Relaxed structures: V9Ir

Films of V9Ir with (010) faces were cut to different thicknesses. Each has the bulk's composition, and bare surfaces. Indices refer to the conventional cell of the ordered crystal (C2/m). On the cubic axes of the simpler crystal in which V and Ir aren't told apart, (010) is of the type {110}. The in-plane lattice was held at the bulk's, and all atoms relaxed.

V9Ir (C2/m), relaxed in r2SCAN+rVV10:
{"group": "C2/m", "cell": {"a": 12.562, "b": 4.233, "c": 5.145, "beta": 106.36}, "sites": [["Ir", "2c", 0, 0, 0.5], ["V", "2a", 0, 0, 0], ["V", "4i", 0.0997, 0.5, 0.9056], ["V", "4i", 0.1018, 0.5, 0.3981], ["V", "4i", 0.2028, 0, 0.8027], ["V", "4i", 0.2029, 0, 0.3009]]}

The (010) surface of V9Ir (C2/m), 4.2 Å film, relaxed in r2SCAN:
20
Lattice="12.1916 0.0177 0 -0.6879 5.1106 0 0 0 15.1035" pbc="T T F"
V 1.102 1.001 6.543
V 10.735 1.467 6.545
V 0.768 3.661 6.545
V 10.402 4.128 6.543
V 3.618 0.588 6.597
V 5.752 2.564 6.551
V 7.885 4.54 6.597
Ir 6.096 0.009 6.678
V 8.223 2.036 6.666
V 3.281 3.092 6.666
V 9.721 0.546 8.437
Ir -0.344 2.555 8.425
V 1.783 4.583 8.437
V 2.134 1.976 8.507
V 9.37 3.152 8.507
V 0 0 8.553
V 7.208 1.115 8.559
V 4.65 1.564 8.56
V 6.854 3.565 8.56
V 4.296 4.014 8.559

The (010) surface of V9Ir (C2/m), 4.2 Å film, relaxed in PBEsol:
20
Lattice="12.1263 0 0 -0.6916 5.0757 0 0 0 15.1035" pbc="T T F"
V 3.593 0.571 6.605
V 1.094 0.998 6.563
V 10.671 1.448 6.56
V 5.717 2.538 6.571
V 0.764 3.628 6.56
V 10.341 4.078 6.563
V 7.842 4.505 6.605
Ir 6.063 0 6.663
V 8.187 2.014 6.661
V 3.248 3.062 6.661
V 9.657 0.524 8.443
Ir -0.346 2.538 8.441
V 1.778 4.552 8.443
V 0 0 8.533
V 7.173 1.09 8.544
V 4.624 1.54 8.541
V 2.125 1.967 8.499
V 9.31 3.109 8.499
V 6.811 3.536 8.541
V 4.262 3.986 8.544

The (010) surface of V9Ir (C2/m), 4.2 Å film, relaxed in r2SCAN+rVV10:
20
Lattice="12.1606 0.0161 0 -0.6868 5.0988 0 0 0 15.1035" pbc="T T F"
V 1.098 0.998 6.539
V 10.709 1.465 6.539
V 5.737 2.557 6.548
V 0.765 3.65 6.539
V 10.376 4.117 6.539
V 3.606 0.583 6.591
V 7.867 4.532 6.591
Ir 6.08 0.008 6.679
V 8.204 2.032 6.662
V 3.27 3.083 6.662
V 9.694 0.542 8.442
Ir -0.343 2.549 8.424
V 1.78 4.573 8.442
V 2.131 1.975 8.512
V 9.343 3.14 8.512
V 0 0 8.555
V 7.188 1.109 8.565
V 4.639 1.559 8.564
V 6.835 3.556 8.564
V 4.285 4.006 8.565

The (010) surface of V9Ir (C2/m), 6.3 Å film, relaxed in r2SCAN:
30
Lattice="12.1916 0.0177 0 -0.6879 5.1106 0 0 0 17.2069" pbc="T T F"
V 3.56 0.636 6.546
V 1.041 1.073 6.52
V 10.788 1.481 6.483
V 8.33 1.986 6.539
V 3.174 3.142 6.539
V 0.716 3.647 6.483
V 10.462 4.055 6.52
V 7.944 4.492 6.546
V 5.752 2.564 6.571
Ir 6.096 0.009 6.651
V 0 0 8.603
V 9.719 0.471 8.603
V 7.253 1.039 8.603
V 4.625 1.612 8.603
V 2.139 2.091 8.603
Ir -0.344 2.555 8.603
V 9.365 3.037 8.603
V 6.879 3.516 8.603
V 4.251 4.089 8.603
V 1.785 4.657 8.603
Ir 6.096 0.009 10.556
V 5.752 2.564 10.636
V 3.56 0.636 10.661
V 1.041 1.073 10.687
V 10.788 1.481 10.724
V 8.33 1.986 10.668
V 3.174 3.142 10.668
V 0.716 3.647 10.724
V 10.462 4.055 10.687
V 7.944 4.492 10.661

The (010) surface of V9Ir (C2/m), 6.3 Å film, relaxed in PBEsol:
30
Lattice="12.1263 0 0 -0.6916 5.0757 0 0 0 17.2069" pbc="T T F"
V 10.712 1.452 6.499
V 0.723 3.624 6.499
V 3.536 0.607 6.568
V 1.031 1.062 6.551
V 8.273 1.972 6.552
V 5.717 2.538 6.587
V 3.161 3.104 6.552
V 10.404 4.013 6.551
V 7.899 4.469 6.568
Ir 6.063 0 6.655
V 0 0 8.603
V 9.662 0.463 8.603
V 7.209 1.028 8.603
V 4.604 1.583 8.603
V 2.132 2.068 8.603
Ir -0.346 2.538 8.603
V 9.303 3.008 8.603
V 6.831 3.493 8.603
V 4.226 4.048 8.603
V 1.772 4.613 8.603
Ir 6.063 0 10.552
V 3.536 0.607 10.639
V 5.717 2.538 10.62
V 7.899 4.469 10.639
V 1.031 1.062 10.656
V 10.712 1.452 10.708
V 8.273 1.972 10.655
V 3.161 3.104 10.655
V 0.723 3.624 10.708
V 10.404 4.013 10.656

The (010) surface of V9Ir (C2/m), 6.3 Å film, relaxed in r2SCAN+rVV10:
30
Lattice="12.1606 0.0161 0 -0.6868 5.0988 0 0 0 17.2069" pbc="T T F"
V 3.55 0.633 6.546
V 1.039 1.071 6.521
V 10.76 1.477 6.482
V 8.307 1.98 6.537
V 3.167 3.135 6.537
V 0.714 3.638 6.482
V 10.435 4.044 6.521
V 7.923 4.482 6.546
V 5.737 2.557 6.568
Ir 6.08 0.008 6.652
V 0 0 8.603
V 9.694 0.471 8.603
V 7.233 1.036 8.603
V 4.613 1.607 8.603
V 2.134 2.085 8.603
Ir -0.343 2.549 8.603
V 9.34 3.03 8.603
V 6.86 3.508 8.603
V 4.24 4.079 8.603
V 1.78 4.644 8.603
Ir 6.08 0.008 10.555
V 5.737 2.557 10.639
V 3.55 0.633 10.661
V 1.039 1.071 10.686
V 10.76 1.477 10.724
V 8.307 1.98 10.67
V 3.167 3.135 10.67
V 0.714 3.638 10.724
V 10.435 4.044 10.686
V 7.923 4.482 10.661

The (010) surface of V9Ir (C2/m), 8.4 Å film, relaxed in r2SCAN:
40
Lattice="12.1916 0.0177 0 -0.6879 5.1106 0 0 0 19.3104" pbc="T T F"
V 1.03 1.045 6.546
V 10.79 1.507 6.521
V 0.714 3.622 6.521
V 10.473 4.083 6.546
Ir 6.096 0.009 6.616
V 3.554 0.584 6.563
V 8.325 2.025 6.573
V 5.752 2.564 6.557
V 3.179 3.103 6.573
V 7.949 4.544 6.563
V 0 0 8.622
V 9.685 0.507 8.581
V 7.22 1.055 8.57
V 4.647 1.578 8.581
V 2.168 2.061 8.601
Ir -0.344 2.555 8.632
V 9.336 3.067 8.601
V 6.856 3.55 8.581
V 4.284 4.073 8.57
V 1.819 4.622 8.581
Ir 6.096 0.009 10.678
V 3.584 0.503 10.709
V 1.105 0.986 10.73
V 10.724 1.527 10.74
V 8.258 2.075 10.729
V 5.752 2.564 10.689
V 3.245 3.053 10.729
V 0.78 3.602 10.74
V 10.399 4.142 10.73
V 7.92 4.625 10.709
V 9.618 0.556 12.737
V 2.198 1.98 12.747
Ir -0.344 2.555 12.695
V 9.306 3.148 12.747
V 1.885 4.572 12.737
V 0 0 12.754
V 7.154 1.075 12.79
V 4.722 1.519 12.765
V 6.782 3.609 12.765
V 4.35 4.053 12.79

The (010) surface of V9Ir (C2/m), 8.4 Å film, relaxed in PBEsol:
40
Lattice="12.1263 0 0 -0.6916 5.0757 0 0 0 19.3104" pbc="T T F"
V 10.713 1.481 6.544
V 0.722 3.595 6.544
Ir 6.063 0 6.627
V 3.535 0.565 6.589
V 1.026 1.032 6.579
V 8.261 2.001 6.591
V 5.717 2.538 6.586
V 3.173 3.075 6.591
V 10.409 4.044 6.579
V 7.9 4.511 6.589
V 0 0 8.624
V 9.631 0.491 8.587
V 7.178 1.04 8.58
V 4.627 1.552 8.591
V 2.159 2.042 8.608
Ir -0.346 2.538 8.636
V 9.276 3.033 8.608
V 6.808 3.524 8.591
V 4.256 4.036 8.58
V 1.804 4.585 8.587
Ir 6.063 0 10.674
V 3.558 0.495 10.702
V 1.09 0.986 10.719
V 10.665 1.498 10.73
V 8.213 2.047 10.724
V 5.717 2.538 10.687
V 3.222 3.029 10.724
V 0.77 3.578 10.73
V 10.344 4.09 10.719
V 7.876 4.58 10.702
V 0 0 12.725
V 9.582 0.537 12.72
V 4.692 1.506 12.732
V 2.183 1.973 12.722
Ir -0.346 2.538 12.684
V 9.252 3.103 12.722
V 6.743 3.57 12.732
V 1.852 4.539 12.72
V 7.13 1.057 12.766
V 4.304 4.019 12.766

The (010) surface of V9Ir (C2/m), 8.4 Å film, relaxed in r2SCAN+rVV10:
40
Lattice="12.1606 0.0161 0 -0.6868 5.0988 0 0 0 19.3104" pbc="T T F"
V 1.028 1.043 6.546
V 10.761 1.503 6.521
V 0.713 3.612 6.521
V 10.446 4.072 6.546
Ir 6.08 0.008 6.62
V 3.546 0.581 6.563
V 8.3 2.019 6.573
V 5.737 2.557 6.557
V 3.174 3.096 6.573
V 7.928 4.534 6.563
V 0 0 8.622
V 9.66 0.505 8.583
V 7.2 1.052 8.575
V 4.637 1.573 8.585
V 2.163 2.055 8.604
Ir -0.343 2.549 8.633
V 9.311 3.06 8.604
V 6.837 3.542 8.585
V 4.274 4.063 8.575
V 1.814 4.61 8.583
Ir 6.08 0.008 10.677
V 3.574 0.503 10.706
V 1.1 0.985 10.725
V 10.697 1.522 10.735
V 8.238 2.069 10.727
V 5.737 2.557 10.688
V 3.236 3.046 10.727
V 0.777 3.593 10.735
V 10.373 4.13 10.725
V 7.9 4.612 10.706
V 9.597 0.555 12.738
V 2.191 1.976 12.747
Ir -0.343 2.549 12.691
V 9.283 3.139 12.747
V 1.876 4.56 12.738
V 0 0 12.753
V 7.136 1.071 12.789
V 4.709 1.515 12.764
V 6.765 3.6 12.764
V 4.338 4.044 12.789
